Relaxed point defects in FYO2Sn (P4/nmm)

Each is one defect in a periodic cell, named by the atoms that it adds and removes. Nearby atoms may have rearranged, and its site needn't be the most stable one. Unless it was free, the lattice is the bulk crystal's, which may come from another functional.

One interstitial H atom (F16HO32Sn16Y16, charge +1), loosely relaxed in r2SCAN+rVV10:
81
Lattice="-7.6482 -7.6482 0 7.6482 -7.6482 0 0 -7.6482 10.177" pbc="T T T"
F -2.872 -8.608 0.003
F -1.003 -6.693 0.014
F -2.872 -4.775 0.005
F -4.78 -6.693 0.141
Y 0.915 -14.341 1.529
Y -2.85 -10.546 1.523
Y 0.942 -10.491 1.534
Y 4.797 -10.484 1.523
Y 0.92 -6.691 1.54
Y 4.797 -6.69 1.538
Y 0.939 -2.893 1.533
Y -2.886 -6.691 1.609
O 1.008 -16.283 2.706
O -0.925 -14.338 2.708
O -2.841 -12.449 2.712
O 1.02 -12.399 2.708
O 4.702 -12.398 2.714
O -4.779 -10.632 2.676
O -0.96 -10.51 2.696
O 6.684 -10.524 2.697
O 2.871 -10.394 2.681
O -2.939 -8.634 2.713
O 0.925 -8.58 2.717
O 4.808 -8.579 2.711
O -1.002 -6.689 2.722
O 2.862 -6.689 2.671
O 0.924 -4.801 2.718
O 2.792 -14.352 2.897
H 2.273 -14.329 3.725
Sn -0.94 -16.261 3.842
Sn -4.777 -12.499 3.846
Sn -0.938 -12.419 3.84
Sn 2.871 -8.526 3.847
Sn 2.907 -12.095 3.919
Sn -4.745 -8.926 3.913
Sn -0.958 -8.613 3.852
Sn -0.958 -4.769 3.855
Sn 0.956 -18.177 6.32
Sn -2.879 -14.34 6.332
Sn 0.968 -14.341 6.318
Sn 4.781 -14.341 6.302
Sn -2.865 -10.532 6.323
Sn 0.957 -10.504 6.322
Sn 4.784 -10.5 6.322
Sn 0.97 -6.691 6.331
O -0.954 -18.159 7.442
O 0.961 -16.253 7.431
O -0.935 -14.341 7.435
O 2.871 -14.34 7.44
O 0.962 -12.429 7.431
O 4.78 -12.42 7.433
O -4.778 -10.523 7.449
O -0.953 -10.522 7.442
O 2.872 -10.51 7.449
O -2.869 -8.612 7.433
O -0.961 -6.692 7.438
O -2.868 -16.249 7.459
O -4.782 -14.34 7.512
O -6.688 -12.427 7.456
O -2.868 -12.432 7.461
O 0.96 -8.605 7.453
Y -0.959 -20.076 8.591
Y -4.779 -16.267 8.628
Y -0.954 -16.247 8.602
Y 2.87 -16.248 8.596
Y -4.779 -12.414 8.628
Y -0.954 -12.433 8.602
Y 2.87 -12.432 8.596
Y -0.959 -8.604 8.59
F 0.944 -20.084 10.169
F -0.955 -18.165 10.159
F 2.857 -18.157 10.167
F 4.787 -16.253 10.157
F 0.94 -16.239 10.158
F 2.869 -14.34 10.157
F 6.697 -14.34 10.169
F 0.94 -12.441 10.158
F 4.786 -12.427 10.157
F -0.955 -10.515 10.159
F 2.856 -10.524 10.165
F 0.944 -8.596 10.167

One interstitial H atom (F32HO64Sn32Y32, charge -1), relaxed in r2SCAN+rVV10:
161
Lattice="7.6482 7.6482 -10.177 7.6482 -7.6482 -10.177 -7.6482 7.6482 -10.177" pbc="T T T"
Sn 6.712 6.712 -26.667
Sn 8.603 4.788 -24.189
Sn 4.786 8.604 -24.188
Sn 4.749 4.749 -24.131
O 8.621 2.868 -23.069
O 12.411 2.868 -23.068
O 2.867 8.621 -23.066
O 2.867 12.411 -23.067
O 4.759 2.868 -22.958
O 2.867 4.76 -22.958
O 6.692 4.776 -23.048
O 4.775 6.692 -23.049
O 8.601 6.692 -23.042
O 6.691 8.602 -23.041
Y 6.723 2.868 -21.889
Y 10.516 2.868 -21.904
Y 2.867 6.723 -21.889
Y 6.686 6.686 -21.885
Y 2.867 10.516 -21.903
Y 2.867 2.868 -21.708
F 2.866 0.731 -20.31
F 6.734 0.912 -20.335
F 14.3 0.914 -20.333
F 10.516 0.956 -20.338
F 0.734 2.869 -20.31
F 5.006 2.869 -20.309
F 8.61 2.868 -20.339
F 12.422 2.868 -20.338
F 6.734 4.824 -20.334
F 2.867 5.001 -20.31
F 0.913 6.733 -20.332
F 4.822 6.733 -20.332
F 2.867 8.61 -20.338
F 0.956 10.516 -20.336
F 2.868 12.422 -20.338
F 0.912 14.297 -20.333
H 2.871 2.864 -19.251
Y 8.591 0.951 -18.771
Y 12.441 0.951 -18.771
Y 8.591 4.785 -18.771
Y 0.951 8.591 -18.77
Y 4.785 8.591 -18.771
Y 0.951 12.441 -18.771
Y 1.03 1.03 -18.734
Y 4.705 1.031 -18.735
Y 1.028 4.708 -18.734
Y 4.706 4.706 -18.734
O 8.599 -0.952 -17.61
O 12.432 -0.953 -17.61
O 0.969 -0.942 -17.62
O 4.767 -0.942 -17.62
O 10.516 0.95 -17.621
O -0.942 0.969 -17.619
O 6.677 0.97 -17.62
O 8.614 2.868 -17.628
O 12.418 2.868 -17.628
O -0.943 4.768 -17.619
O 6.678 4.766 -17.619
O 0.968 6.679 -17.619
O 4.767 6.678 -17.619
O 8.6 6.688 -17.61
O -0.953 8.6 -17.609
O 2.868 8.614 -17.627
O 6.688 8.6 -17.609
O 0.95 10.516 -17.621
O -0.953 12.432 -17.609
O 2.868 12.418 -17.627
O 2.867 0.923 -17.482
O 0.922 2.869 -17.485
O 4.812 2.869 -17.482
O 2.867 4.814 -17.484
Sn 2.868 -0.986 -16.451
Sn 6.671 -0.935 -16.491
Sn 10.516 -0.947 -16.476
Sn -0.987 2.868 -16.452
Sn 6.722 2.868 -16.452
Sn 10.516 2.868 -16.494
Sn -0.937 6.672 -16.49
Sn 2.868 6.722 -16.451
Sn 6.672 6.671 -16.49
Sn -0.947 10.516 -16.475
Sn 2.868 10.516 -16.494
Sn 2.867 2.868 -16.415
Sn 4.78 -2.861 -14.011
Sn 8.634 -2.899 -13.954
Sn 0.955 0.956 -13.993
Sn 4.779 0.956 -13.993
Sn 8.596 0.956 -14.011
Sn -2.862 4.78 -14.012
Sn 0.955 4.78 -13.993
Sn 4.779 4.78 -13.993
Sn 8.596 4.78 -14.012
Sn -2.9 8.636 -13.954
Sn 0.955 8.597 -14.012
Sn 4.78 8.597 -14.012
O 2.868 -2.861 -12.875
O 6.691 -2.872 -12.871
O 4.781 -0.956 -12.865
O 8.608 -0.955 -12.872
O 2.867 0.956 -12.855
O 6.691 0.954 -12.864
O -2.862 2.868 -12.875
O 0.955 2.868 -12.856
O 4.779 2.868 -12.856
O 8.597 2.868 -12.875
O -0.957 4.781 -12.865
O 2.867 4.78 -12.855
O 6.692 4.782 -12.865
O -2.873 6.692 -12.873
O 0.954 6.692 -12.866
O 4.781 6.692 -12.865
O -0.956 8.608 -12.872
O 2.867 8.597 -12.875
O 8.624 -4.78 -12.781
O -4.781 8.625 -12.78
Y 6.66 -4.78 -11.712
Y 2.867 -0.958 -11.711
Y 6.697 -0.962 -11.708
Y -0.959 2.868 -11.711
Y 2.867 2.868 -11.701
Y 6.693 2.868 -11.711
Y -4.78 6.661 -11.712
Y -0.962 6.698 -11.708
Y 2.867 6.694 -11.711
Y 6.698 6.698 -11.708
F 2.868 -2.868 -10.161
F 6.65 -2.825 -10.156
F -2.869 2.868 -10.16
F -2.825 6.65 -10.156
F 0.975 -0.935 -10.148
F 4.761 -0.936 -10.148
F -0.936 0.974 -10.148
F 2.868 0.965 -10.141
F 6.672 0.974 -10.148
F 0.965 2.868 -10.141
F 4.77 2.868 -10.141
F -0.936 4.761 -10.149
F 2.868 4.771 -10.142
F 6.671 4.761 -10.148
F 0.974 6.671 -10.148
F 4.762 6.672 -10.148
Y 4.792 -2.863 -8.594
Y 0.956 0.956 -8.578
Y 4.779 0.956 -8.578
Y -2.864 4.793 -8.594
Y 0.956 4.78 -8.579
Y 4.78 4.78 -8.578
O 2.868 -2.863 -7.443
O 4.784 -0.96 -7.433
O 2.868 0.954 -7.423
O -2.862 2.868 -7.445
O 0.953 2.868 -7.424
O 4.782 2.868 -7.424
O -0.96 4.784 -7.432
O 2.868 4.782 -7.424
Sn 2.868 -0.965 -6.299
Sn -0.966 2.868 -6.299
Sn 2.868 2.868 -6.285
Sn 0.986 0.987 -3.777
O 0.96 -0.956 -2.696
O -0.957 0.96 -2.694

One interstitial H atom (F32HO64Sn32Y32, atomic moments summing to 0.7 μB), loosely relaxed in r2SCAN+rVV10:
161
Lattice="7.6482 7.6482 -10.177 7.6482 -7.6482 -10.177 -7.6482 7.6482 -10.177" pbc="T T T"
Sn 6.706 6.677 -26.67
Sn 4.77 4.794 -24.195
Sn 4.771 8.616 -24.216
Sn 8.539 4.845 -24.144
O 4.77 2.872 -23.064
O 8.569 2.909 -23.063
O 2.86 4.788 -23.073
O 10.469 4.811 -23.085
O 4.764 6.715 -23.071
O 2.854 8.616 -23.088
O 6.668 8.622 -23.07
O 6.643 4.798 -23.01
Y 2.857 2.875 -21.915
Y 6.672 2.871 -21.893
Y 10.493 2.892 -21.92
Y 2.855 6.703 -21.927
Y 6.666 6.719 -21.886
Y 2.86 10.524 -21.932
F 2.867 0.957 -20.35
F 10.514 0.963 -20.354
F 0.951 2.866 -20.353
F 12.423 2.87 -20.354
F 2.868 4.783 -20.354
F 0.951 6.686 -20.363
F 4.772 6.687 -20.353
F 2.867 8.606 -20.383
F 0.954 10.516 -20.364
F 4.776 10.517 -20.386
F 0.955 14.338 -20.353
F 6.69 0.955 -20.347
F 4.772 2.866 -20.344
F 8.601 2.869 -20.345
F 6.691 4.783 -20.323
F 8.603 6.691 -20.317
Y 0.962 0.945 -18.789
Y 12.437 0.947 -18.79
Y 4.78 0.951 -18.783
Y 8.611 0.951 -18.786
Y 0.959 4.771 -18.792
Y 4.788 4.769 -18.78
Y 8.608 4.776 -18.775
Y 0.956 8.587 -18.813
Y 4.802 8.582 -18.818
Y 0.976 12.408 -18.789
O 2.882 8.559 -17.692
O 0.976 -0.975 -17.639
O 4.777 -0.964 -17.638
O 8.612 -0.96 -17.636
O 12.441 -0.969 -17.639
O -0.943 0.944 -17.637
O 2.871 0.947 -17.625
O 6.695 0.948 -17.633
O 10.527 0.947 -17.636
O 0.963 2.861 -17.639
O 4.783 2.86 -17.628
O 8.612 2.858 -17.628
O -0.951 4.773 -17.637
O 2.872 4.775 -17.634
O 6.7 4.769 -17.618
O 0.957 6.683 -17.643
O 4.798 6.679 -17.636
O -0.948 8.602 -17.64
O 6.706 8.583 -17.635
O 0.994 10.485 -17.646
O -0.935 12.41 -17.638
O 2.896 12.388 -17.626
Sn 2.931 10.46 -16.556
Sn 2.873 -0.974 -16.502
Sn 6.698 -0.964 -16.503
Sn 10.528 -0.964 -16.504
Sn -0.949 2.858 -16.504
Sn 2.869 2.861 -16.496
Sn 6.698 2.858 -16.493
Sn 10.527 2.859 -16.5
Sn -0.948 6.686 -16.505
Sn 2.878 6.685 -16.511
Sn 6.698 6.686 -16.489
Sn -0.933 10.507 -16.505
H 1.801 11.39 -15.277
Sn 4.76 -2.861 -14.031
Sn 8.595 -2.864 -14.035
Sn 0.944 0.967 -14.016
Sn 4.77 0.965 -14.027
Sn 8.592 0.966 -14.038
Sn -2.877 4.794 -14.035
Sn 0.952 4.792 -14.031
Sn 4.771 4.794 -14.026
Sn 8.592 4.795 -14.031
Sn -2.875 8.616 -14.025
Sn 0.943 8.629 -14.025
Sn 4.764 8.623 -14.037
O 4.757 -4.754 -12.891
O 8.594 -4.769 -12.892
O 6.681 -2.862 -12.906
O 4.769 -0.956 -12.894
O 8.594 -0.949 -12.904
O 2.869 0.969 -12.888
O 6.681 0.963 -12.896
O -2.88 2.884 -12.911
O 0.95 2.875 -12.894
O 4.774 2.879 -12.894
O 8.591 2.88 -12.904
O -4.791 4.795 -12.898
O -0.962 4.792 -12.9
O 2.859 4.792 -12.891
O 6.681 4.794 -12.893
O -2.874 6.704 -12.895
O 0.95 6.705 -12.901
O 4.765 6.708 -12.893
O -4.789 8.613 -12.894
O -0.959 8.615 -12.887
O 2.846 8.629 -12.891
O 0.939 -0.896 -12.821
Y 6.679 -4.769 -11.741
Y 6.684 -0.953 -11.748
Y 2.868 -0.937 -11.721
Y -0.968 2.883 -11.748
Y 2.864 2.881 -11.738
Y 6.685 2.878 -11.744
Y -4.789 6.702 -11.743
Y -0.959 6.7 -11.744
Y 2.86 6.707 -11.741
Y 6.681 6.705 -11.741
F 6.693 -6.689 -10.177
F 2.869 -2.864 -10.179
F 6.691 -2.866 -10.182
F 4.782 -0.954 -10.173
F -0.951 0.964 -10.176
F 2.871 0.963 -10.169
F 6.689 0.956 -10.184
F 0.955 2.868 -10.175
F 4.78 2.868 -10.174
F -4.778 4.784 -10.178
F -0.951 4.786 -10.184
F 2.871 4.786 -10.177
F 6.696 4.781 -10.177
F -2.869 6.696 -10.18
F 0.955 6.694 -10.178
F 4.779 6.693 -10.177
Y 4.786 -2.875 -8.612
Y 0.967 0.947 -8.602
Y 4.785 0.955 -8.608
Y -2.852 4.782 -8.632
Y 0.965 4.778 -8.614
Y 4.792 4.773 -8.612
O 4.79 -4.79 -7.461
O 2.879 -2.876 -7.455
O 4.788 -0.96 -7.46
O 2.877 0.953 -7.451
O -2.813 2.855 -7.531
O 0.96 2.865 -7.457
O 4.79 2.864 -7.452
O -0.947 4.784 -7.464
O 2.877 4.773 -7.461
O 0.968 -0.965 -7.439
Sn 2.88 -0.962 -6.317
Sn -0.95 2.859 -6.336
Sn 2.877 2.867 -6.321
Sn 0.943 0.968 -3.849
O 0.944 -0.942 -2.716
O -0.971 0.973 -2.715
